Relaxed structures from a DFT study of these cases:
- the reaction Zr* + F* + CF3COOH(g) → Zr(CF3COO)* + HF(g) at a top Zr atom (originally bonded to 6 F) on β-ZrF4(100)
- the reaction Zr(CF3COO)* + 3 F* → Zr vacancy + ZrF3(CF3COO)(g) at a top Zr atom (originally bonded to 6 F) on β-ZrF4(100)
- the reaction Zr* + 4 F* → Zr vacancy + ZrF4(g) at a top Zr atom (originally bonded to 6 F) on β-ZrF4(100)
- the reaction Zr* + 4 F* + CF3COOH(g) → Zr vacancy + ZrF3(CF3COO)(g) + HF(g) at a top Zr atom (originally bonded to 6 F) on β-ZrF4(100)
- the etch reaction ZrF4(s) + CF3COOH(g) → ZrF3(CF3COO)(g) + HF(g) of bulk ZrF4 (C2/c)
- a top Zr atom (originally bonded to 6 F) carrying 1 CF3COO (the surface has 1 F fewer) on β-ZrF4(100)

They can include metastable forms and reference structures, such as a clean host or a free molecule. Learned potentials proposed many of the starting structures, and made any amorphous part.

A slab (2 C, 130 F, 2 O and 32 Zr atoms), relaxed in r2SCAN+rVV10 with the first 54 atoms held:
166
Lattice="12.5928 0 0 3.1541 12.1914 0 0 0 32.5" pbc="T T F"
F 8.293 0.229 6.013
F 3.203 1.425 6
F 3.574 6.325 6.014
F 11.076 7.521 6
F 10.513 4.226 6.604
F 6.764 6.041 6.618
F 5.794 10.322 6.604
F 14.638 12.137 6.618
F 1.495 4.386 6.896
F 9.369 10.482 6.896
F 5.878 0.895 7.079
F 13.751 6.991 7.079
F 4.005 3.724 7.285
F 11.879 9.819 7.285
Zr 4.113 1.719 7.613
Zr 2.83 5.574 7.57
Zr 11.987 7.815 7.613
Zr 10.704 11.67 7.57
F 10.845 2.102 8.087
F 6.126 8.197 8.088
F 8.74 5.354 8.188
F 4.021 11.45 8.188
F 11.486 5.972 8.32
F 6.767 12.068 8.32
F 4.787 5.819 8.4
F 12.66 11.915 8.4
Zr 11.532 0.152 8.48
Zr 10.416 4.125 8.471
Zr 6.812 6.248 8.48
Zr 5.697 10.221 8.471
F 7.436 0.999 9.049
F 2.662 2.151 9
F 2.717 7.094 9.049
F 10.536 8.247 9.001
F 0.376 1.393 9.327
F 5.309 2.244 9.284
F 8.855 3.015 9.265
F 12.305 3.808 9.312
F 6.688 4.335 9.289
F 8.249 7.488 9.327
F 13.182 8.34 9.285
F 4.135 9.111 9.265
F 7.586 9.904 9.312
F 14.561 10.431 9.289
F 2.225 4.56 9.396
F 10.1 10.656 9.396
F 10.72 0.757 10.428
Zr 7.088 2.545 10.386
Zr 1.327 2.974 10.4
F 10.132 5.055 10.414
F 6.001 6.853 10.428
Zr 2.369 8.641 10.386
Zr 9.201 9.069 10.4
F 5.413 11.15 10.414
F 6.206 0.957 11.441
F 1.834 1.199 11.444
F 9.704 7.279 11.448
F 8.637 1.644 11.508
F 3.095 3.345 11.497
F 5.619 3.478 11.545
F 8.027 4.049 11.48
F 13.402 4.649 11.544
F 14.082 7.058 11.452
F 3.923 7.734 11.479
F 10.962 9.425 11.494
F 3.312 10.142 11.463
F 8.663 10.74 11.532
F 12.276 2.465 11.553
F 7.568 8.55 11.565
F 13.493 9.582 11.552
F 12.212 0.093 12.34
Zr 4.662 11.488 12.339
Zr 10.609 1.464 12.365
F 10.289 3.486 12.387
Zr 9.386 5.389 12.35
F 7.497 6.187 12.38
Zr 5.888 7.564 12.367
F 5.579 9.587 12.376
F 5.102 5.684 12.751
F 11.391 5.682 12.782
F 6.67 11.785 12.765
F 12.959 11.795 12.773
F 2.703 5.196 13.133
F 10.557 11.261 13.108
F 4.618 1.792 13.169
Zr 4.303 3.822 13.166
Zr 13.407 5.996 13.17
F 12.476 7.883 13.161
Zr 12.175 9.91 13.172
Zr 8.677 12.075 13.152
F 1.51 0.665 13.951
F 6.928 1.241 13.96
F 9.33 1.818 14.034
F 11.823 1.855 14.042
F 2.671 2.86 14.046
F 6.246 3.639 14.04
F 13.096 4.065 14.02
F 9.386 6.746 13.965
F 2.166 7.367 13.995
F 4.566 7.893 13.955
F 8.371 10.133 14.032
F 3.913 10.442 14.012
F 8.67 4.316 14.083
F 7.087 7.969 14.077
F 10.537 8.92 14.052
F 14.096 9.76 14.065
F 4.866 0.167 15.088
Zr 0.977 2.323 15.122
Zr 7.795 2.704 15.113
F 4.19 4.614 15.104
F 12.729 6.286 15.135
Zr 8.853 8.401 15.139
Zr 3.112 8.848 15.134
F 12.003 10.686 15.091
F 4.903 9.24 16.093
F 0.242 0.725 16.243
F 8.231 0.923 16.219
F 2.617 1.485 16.208
F 6.052 2.175 16.189
F 8.077 6.757 16.181
F 3.497 7.042 16.175
F 13.933 8.365 16.237
F 12.087 3.096 16.312
F 1.861 3.907 16.272
F 10.498 7.5 16.255
F 9.754 9.96 16.263
F 9.462 3.11 16.389
F 7.291 4.248 16.446
F 7.449 9.133 16.485
F 2.731 10.378 16.48
Zr 4.477 1.097 17.045
Zr 3.346 5.142 17.038
Zr 12.407 7.262 17.069
Zr 11.22 11.216 17.054
F 6.686 11.462 17.148
F 13.277 11.546 17.132
F 5.381 5.76 17.207
F 4.112 3.204 17.317
F 11.605 5.344 17.359
F 14.124 6.102 17.432
F 11.919 9.275 17.393
F 9.344 12.131 17.414
Zr 10.752 3.571 17.936
Zr 7.297 5.741 17.866
Zr 15.174 11.912 17.927
F 10.873 1.493 17.987
F 9.24 5.17 18.049
Zr 5.978 9.579 17.955
F 4.435 11.001 18.221
F 7.064 7.628 18.474
F 4.6 8.404 18.573
F 4.301 1.146 18.91
F 3.467 5.173 18.907
F 12.27 7.264 18.946
F 11.339 11.398 18.917
O 12.576 3.32 19.015
O 0.597 1.159 19.08
F 6.881 4.779 19.424
C 13.18 2.332 19.506
F 6.893 10.111 19.514
F 14.549 11.108 19.504
F 9.924 3.283 19.607
C 1.367 2.603 20.818
F 1.858 3.835 20.836
F 2.35 1.732 20.984
F 13.083 2.47 21.826

A slab (2 C, 130 F, 2 O and 32 Zr atoms), relaxed in r2SCAN+rVV10 with the first 54 atoms held:
166
Lattice="12.5928 0 0 3.1541 12.1914 0 0 0 32.5" pbc="T T F"
F 8.293 0.229 6.013
F 3.203 1.425 6
F 3.574 6.325 6.014
F 11.076 7.521 6
F 10.513 4.226 6.604
F 6.764 6.041 6.618
F 5.794 10.322 6.604
F 14.638 12.137 6.618
F 1.495 4.386 6.896
F 9.369 10.482 6.896
F 5.878 0.895 7.079
F 13.751 6.991 7.079
F 4.005 3.724 7.285
F 11.879 9.819 7.285
Zr 4.113 1.719 7.613
Zr 2.83 5.574 7.57
Zr 11.987 7.815 7.613
Zr 10.704 11.67 7.57
F 10.845 2.102 8.087
F 6.126 8.197 8.088
F 8.74 5.354 8.188
F 4.021 11.45 8.188
F 11.486 5.972 8.32
F 6.767 12.068 8.32
F 4.787 5.819 8.4
F 12.66 11.915 8.4
Zr 11.532 0.152 8.48
Zr 10.416 4.125 8.471
Zr 6.812 6.248 8.48
Zr 5.697 10.221 8.471
F 7.436 0.999 9.049
F 2.662 2.151 9
F 2.717 7.094 9.049
F 10.536 8.247 9.001
F 0.376 1.393 9.327
F 5.309 2.244 9.284
F 8.855 3.015 9.265
F 12.305 3.808 9.312
F 6.688 4.335 9.289
F 8.249 7.488 9.327
F 13.182 8.34 9.285
F 4.135 9.111 9.265
F 7.586 9.904 9.312
F 14.561 10.431 9.289
F 2.225 4.56 9.396
F 10.1 10.656 9.396
F 10.72 0.757 10.428
Zr 7.088 2.545 10.386
Zr 1.327 2.974 10.4
F 10.132 5.055 10.414
F 6.001 6.853 10.428
Zr 2.369 8.641 10.386
Zr 9.201 9.069 10.4
F 5.413 11.15 10.414
F 6.198 0.959 11.446
F 14.083 7.044 11.433
F 9.71 7.284 11.443
F 1.835 1.196 11.453
F 8.638 1.642 11.49
F 3.097 3.346 11.493
F 8.029 4.053 11.462
F 13.394 4.639 11.545
F 3.919 7.74 11.495
F 10.954 9.438 11.507
F 13.487 9.574 11.542
F 3.308 10.152 11.456
F 8.666 10.746 11.535
F 12.284 2.458 11.57
F 5.622 3.473 11.56
F 7.572 8.55 11.567
Zr 9.383 5.39 12.342
Zr 4.663 11.485 12.341
F 12.211 0.095 12.365
Zr 10.607 1.463 12.367
F 10.29 3.483 12.385
F 7.494 6.19 12.364
Zr 5.889 7.561 12.367
F 5.582 9.581 12.361
F 12.957 11.784 12.742
F 5.088 5.688 12.754
F 11.387 5.676 12.778
F 6.665 11.781 12.79
F 2.689 5.182 13.141
F 12.469 7.88 13.129
F 10.559 11.267 13.138
F 4.604 1.789 13.191
Zr 4.301 3.818 13.176
Zr 13.401 5.994 13.154
Zr 12.177 9.914 13.174
Zr 8.683 12.08 13.159
F 2.188 7.37 13.944
F 1.49 0.651 13.979
F 6.914 1.265 13.952
F 9.304 1.791 13.984
F 2.638 2.853 14.021
F 13.069 4.054 14.045
F 8.626 4.342 14.025
F 9.388 6.765 13.956
F 4.594 7.896 13.988
F 14.088 9.742 14.033
F 8.373 10.116 14.014
F 3.927 10.41 13.996
F 11.807 1.843 14.097
F 6.232 3.662 14.064
F 7.088 7.95 14.079
F 10.569 8.94 14.094
F 4.899 0.145 15.112
Zr 0.976 2.322 15.132
Zr 7.815 2.725 15.116
F 4.17 4.594 15.115
F 12.752 6.309 15.096
Zr 8.85 8.401 15.136
Zr 3.093 8.824 15.113
F 12.048 10.746 15.113
F 9.575 3.187 16.125
F 8.203 0.951 16.208
F 2.651 1.496 16.181
F 6.037 2.196 16.183
F 8.092 6.756 16.217
F 3.495 7.023 16.177
F 13.948 8.333 16.213
F 4.802 9.267 16.203
F 0.305 0.689 16.331
F 1.878 3.903 16.261
F 10.47 7.558 16.253
F 9.722 10.006 16.256
F 15.221 10.49 16.277
F 12.15 3.052 16.447
F 7.353 4.216 16.524
F 7.412 9.137 16.452
Zr 4.49 1.116 17.047
Zr 11.195 11.232 17.041
Zr 3.345 5.139 17.056
Zr 12.378 7.229 17.053
F 6.678 11.467 17.144
F 11.473 5.368 17.151
F 5.399 5.731 17.206
F 13.235 11.842 17.239
F 11.952 9.304 17.302
F 4.113 3.21 17.359
F 14.089 6.072 17.433
F 9.357 12.154 17.46
Zr 10.713 3.521 17.948
Zr 7.315 5.733 17.908
Zr 15.158 11.797 17.871
Zr 6.016 9.601 17.975
F 9.232 5.152 18.219
F 4.44 11.129 18.273
F 11.592 1.54 18.375
F 7.028 7.657 18.449
F 9.196 2.584 18.638
F 4.606 8.56 18.734
O 14.473 9.851 18.714
F 4.275 1.124 18.91
F 3.463 5.227 18.923
F 12.178 7.257 18.918
F 11.348 11.268 18.917
F 11.641 4.027 19.506
F 6.796 4.93 19.522
F 6.938 10.177 19.511
C 14.471 10.364 19.864
O 14.827 11.571 20.013
F 14.457 8.283 20.955
F 12.665 9.501 21.073
C 14 9.526 21.067
F 14.431 10.055 22.206

A slab (2 C, 130 F, 2 O and 32 Zr atoms), relaxed in r2SCAN+rVV10 with the first 54 atoms held:
166
Lattice="12.5928 0 0 3.1541 12.1914 0 0 0 32.5" pbc="T T F"
F 8.293 0.229 6.013
F 3.203 1.425 6
F 3.574 6.325 6.014
F 11.076 7.521 6
F 10.513 4.226 6.604
F 6.764 6.041 6.618
F 5.794 10.322 6.604
F 14.638 12.137 6.618
F 1.495 4.386 6.896
F 9.369 10.482 6.896
F 5.878 0.895 7.079
F 13.751 6.991 7.079
F 4.005 3.724 7.285
F 11.879 9.819 7.285
Zr 4.113 1.719 7.613
Zr 2.83 5.574 7.57
Zr 11.987 7.815 7.613
Zr 10.704 11.67 7.57
F 10.845 2.102 8.087
F 6.126 8.197 8.088
F 8.74 5.354 8.188
F 4.021 11.45 8.188
F 11.486 5.972 8.32
F 6.767 12.068 8.32
F 4.787 5.819 8.4
F 12.66 11.915 8.4
Zr 11.532 0.152 8.48
Zr 10.416 4.125 8.471
Zr 6.812 6.248 8.48
Zr 5.697 10.221 8.471
F 7.436 0.999 9.049
F 2.662 2.151 9
F 2.717 7.094 9.049
F 10.536 8.247 9.001
F 0.376 1.393 9.327
F 5.309 2.244 9.284
F 8.855 3.015 9.265
F 12.305 3.808 9.312
F 6.688 4.335 9.289
F 8.249 7.488 9.327
F 13.182 8.34 9.285
F 4.135 9.111 9.265
F 7.586 9.904 9.312
F 14.561 10.431 9.289
F 2.225 4.56 9.396
F 10.1 10.656 9.396
F 10.72 0.757 10.428
Zr 7.088 2.545 10.386
Zr 1.327 2.974 10.4
F 10.132 5.055 10.414
F 6.001 6.853 10.428
Zr 2.369 8.641 10.386
Zr 9.201 9.069 10.4
F 5.413 11.15 10.414
F 6.186 0.951 11.429
F 9.722 7.29 11.445
F 1.835 1.195 11.452
F 8.634 1.639 11.492
F 3.097 3.34 11.493
F 8.028 4.056 11.464
F 13.393 4.642 11.548
F 14.089 7.057 11.452
F 3.924 7.74 11.495
F 10.964 9.449 11.49
F 13.481 9.587 11.529
F 3.308 10.148 11.454
F 8.68 10.738 11.544
F 12.282 2.46 11.561
F 5.623 3.463 11.568
F 7.578 8.546 11.573
Zr 9.387 5.397 12.339
Zr 4.666 11.483 12.342
F 12.215 0.092 12.356
Zr 10.613 1.466 12.368
F 10.289 3.487 12.373
F 7.498 6.194 12.368
Zr 5.887 7.56 12.372
F 5.588 9.578 12.358
F 5.092 5.685 12.752
F 11.385 5.672 12.79
F 6.675 11.779 12.788
F 12.961 11.787 12.766
F 2.697 5.191 13.119
F 12.465 7.876 13.127
Zr 12.178 9.904 13.149
F 4.595 1.787 13.199
Zr 4.289 3.819 13.177
Zr 13.4 5.984 13.175
F 10.567 11.279 13.157
Zr 8.689 12.09 13.155
F 6.921 1.315 13.893
F 1.506 0.639 13.975
F 9.322 1.819 13.986
F 2.64 2.855 14.041
F 8.637 4.354 14.025
F 9.386 6.772 13.965
F 2.173 7.352 13.993
F 4.585 7.892 13.993
F 14.08 9.726 14.024
F 8.358 10.129 14.022
F 3.929 10.397 13.981
F 11.827 1.85 14.071
F 6.213 3.686 14.072
F 13.097 4.066 14.064
F 7.087 7.949 14.095
F 10.547 8.946 14.051
F 4.972 0.155 15.128
Zr 7.813 2.75 15.093
F 4.146 4.616 15.116
F 12.731 6.318 15.115
Zr 8.851 8.42 15.136
Zr 3.092 8.835 15.132
F 12.037 10.694 15.119
Zr 0.978 2.286 15.162
F 8.182 0.921 16.109
F 2.693 1.472 16.183
F 6.08 2.198 16.203
F 9.521 3.166 16.188
F 3.473 7.042 16.214
F 10.518 7.628 16.25
F 13.914 8.373 16.247
F 4.821 9.268 16.203
F 9.761 10.04 16.236
F 15.26 10.52 16.232
F 0.288 0.697 16.315
F 1.876 3.861 16.316
F 8.156 6.777 16.252
F 12.104 3.099 16.373
F 7.32 4.272 16.461
F 7.436 9.153 16.473
Zr 11.262 11.255 16.982
F 13.285 11.9 16.986
Zr 4.53 1.118 17.058
Zr 3.34 5.132 17.061
Zr 12.38 7.23 17.078
F 11.453 5.386 17.192
F 5.384 5.743 17.219
F 6.736 11.479 17.16
F 4.142 3.207 17.352
F 14.076 6.064 17.434
F 11.95 9.383 17.443
F 9.443 12.142 17.498
Zr 7.311 5.733 17.902
Zr 15.097 11.732 17.932
Zr 10.76 3.473 17.962
Zr 6.003 9.633 17.986
F 9.191 5.039 18.231
F 4.468 11.215 18.292
F 11.808 1.62 18.362
F 7.019 7.65 18.448
F 14.706 10.013 18.649
F 9.315 2.416 18.681
F 4.616 8.582 18.742
F 4.373 1.133 18.926
F 3.443 5.192 18.93
F 12.174 7.275 18.941
O 11.616 11.647 18.977
F 11.587 4.075 19.541
F 6.773 4.905 19.499
F 6.975 10.167 19.511
O 13.718 12.101 19.634
C 12.497 12.066 19.795
F 7.661 1.057 20.965
C 8.772 0.353 21.152
F 9.657 1.094 21.804
F 11.634 11.464 21.889

A slab (2 C, 130 F, 2 O and 32 Zr atoms), relaxed in r2SCAN+rVV10 with the first 54 atoms held:
166
Lattice="12.5928 0 0 3.1541 12.1914 0 0 0 32.5" pbc="T T F"
F 8.293 0.229 6.013
F 3.203 1.425 6
F 3.574 6.325 6.014
F 11.076 7.521 6
F 10.513 4.226 6.604
F 6.764 6.041 6.618
F 5.794 10.322 6.604
F 14.638 12.137 6.618
F 1.495 4.386 6.896
F 9.369 10.482 6.896
F 5.878 0.895 7.079
F 13.751 6.991 7.079
F 4.005 3.724 7.285
F 11.879 9.819 7.285
Zr 4.113 1.719 7.613
Zr 2.83 5.574 7.57
Zr 11.987 7.815 7.613
Zr 10.704 11.67 7.57
F 10.845 2.102 8.087
F 6.126 8.197 8.088
F 8.74 5.354 8.188
F 4.021 11.45 8.188
F 11.486 5.972 8.32
F 6.767 12.068 8.32
F 4.787 5.819 8.4
F 12.66 11.915 8.4
Zr 11.532 0.152 8.48
Zr 10.416 4.125 8.471
Zr 6.812 6.248 8.48
Zr 5.697 10.221 8.471
F 7.436 0.999 9.049
F 2.662 2.151 9
F 2.717 7.094 9.049
F 10.536 8.247 9.001
F 0.376 1.393 9.327
F 5.309 2.244 9.284
F 8.855 3.015 9.265
F 12.305 3.808 9.312
F 6.688 4.335 9.289
F 8.249 7.488 9.327
F 13.182 8.34 9.285
F 4.135 9.111 9.265
F 7.586 9.904 9.312
F 14.561 10.431 9.289
F 2.225 4.56 9.396
F 10.1 10.656 9.396
F 10.72 0.757 10.428
Zr 7.088 2.545 10.386
Zr 1.327 2.974 10.4
F 10.132 5.055 10.414
F 6.001 6.853 10.428
Zr 2.369 8.641 10.386
Zr 9.201 9.069 10.4
F 5.413 11.15 10.414
F 6.208 0.955 11.44
F 14.062 7.049 11.428
F 9.707 7.286 11.45
F 1.836 1.198 11.451
F 8.642 1.647 11.489
F 3.092 3.354 11.504
F 8.033 4.054 11.463
F 3.923 7.744 11.499
F 10.973 9.435 11.472
F 13.49 9.574 11.54
F 3.308 10.154 11.458
F 8.662 10.734 11.543
F 12.28 2.458 11.567
F 5.624 3.479 11.554
F 13.404 4.632 11.556
F 7.57 8.547 11.568
Zr 9.386 5.392 12.344
Zr 4.663 11.484 12.336
F 12.217 0.101 12.364
Zr 10.606 1.467 12.365
F 10.295 3.49 12.395
F 7.491 6.184 12.373
Zr 5.898 7.558 12.372
F 5.58 9.578 12.374
F 5.074 5.685 12.743
F 12.963 11.793 12.735
F 11.392 5.685 12.778
F 6.664 11.783 12.772
F 4.609 1.791 13.145
F 10.567 11.295 13.086
Zr 4.301 3.816 13.176
F 2.675 5.16 13.194
Zr 13.397 5.997 13.176
F 12.471 7.894 13.184
Zr 12.174 9.922 13.156
Zr 8.679 12.082 13.156
F 2.231 7.409 13.84
F 1.501 0.655 13.971
F 6.896 1.252 13.984
F 9.287 1.797 13.979
F 13.057 4.004 14.032
F 8.623 4.343 14.027
F 9.394 6.748 13.969
F 4.629 7.874 14.005
F 10.498 8.976 13.979
F 14.097 9.79 14.018
F 3.925 10.418 14.003
F 11.787 1.835 14.101
F 2.673 2.823 14.064
F 6.232 3.656 14.053
F 7.129 7.95 14.09
F 8.362 10.168 14.064
F 4.831 0.207 15.095
Zr 0.969 2.308 15.121
Zr 7.814 2.734 15.115
F 4.191 4.592 15.126
F 12.858 6.263 15.11
Zr 8.895 8.409 15.141
Zr 3.079 8.808 15.071
F 12.008 10.741 15.084
F 9.58 3.194 16.134
F 10.65 7.621 16.112
F 13.905 8.32 16.084
F 0.211 0.61 16.228
F 8.191 0.985 16.214
F 6.026 2.225 16.202
F 1.868 3.897 16.233
F 3.444 7.013 16.173
F 4.814 9.262 16.158
F 2.57 1.47 16.257
F 8.237 6.787 16.309
F 9.748 9.99 16.272
F 15.211 10.375 16.363
F 12.171 2.961 16.53
F 7.359 4.253 16.5
F 7.427 9.123 16.462
Zr 4.471 1.12 17.034
Zr 3.329 5.128 17.044
Zr 11.208 11.263 17.032
F 11.503 5.359 17.096
F 6.679 11.448 17.123
F 13.258 11.905 17.111
F 5.4 5.727 17.193
Zr 12.42 7.272 17.191
F 12.006 9.393 17.34
F 4.079 3.199 17.364
F 9.339 12.149 17.417
F 14.046 5.988 17.466
Zr 15.15 11.791 17.822
Zr 10.735 3.573 17.94
Zr 7.311 5.744 17.901
Zr 5.986 9.612 17.936
F 9.233 5.12 18.231
F 4.444 11.21 18.263
F 6.911 7.653 18.438
F 11.682 1.424 18.533
F 9.294 2.541 18.657
F 4.481 8.643 18.656
F 11.445 7.256 18.81
O 13.894 8.178 18.779
F 4.279 1.097 18.9
F 3.486 5.247 18.909
F 11.387 11.409 18.899
O 14.486 10.328 19.052
C 14.405 9.09 19.404
F 11.734 4.008 19.476
F 6.829 4.933 19.52
F 6.873 10.161 19.503
C 2.374 8.794 20.818
F 2.797 7.545 20.909
F 3.369 9.626 21.128
F 13.97 8.984 21.696

A molecule (2 C, 6 F, 2 O and 1 Zr atoms), relaxed in r2SCAN+rVV10:
11
pbc="F F F"
Zr 1.801 -0.861 0.28
F 2.739 0.052 1.643
F 2.739 -0.92 -1.358
F 1.785 -2.66 0.868
O 0.562 0.956 -0.296
C -0.473 0.279 -0.091
C -1.872 0.894 -0.292
F -2.543 0.184 -1.204
F -1.792 2.153 -0.699
F -2.545 0.852 0.862
O -0.401 -0.929 0.288
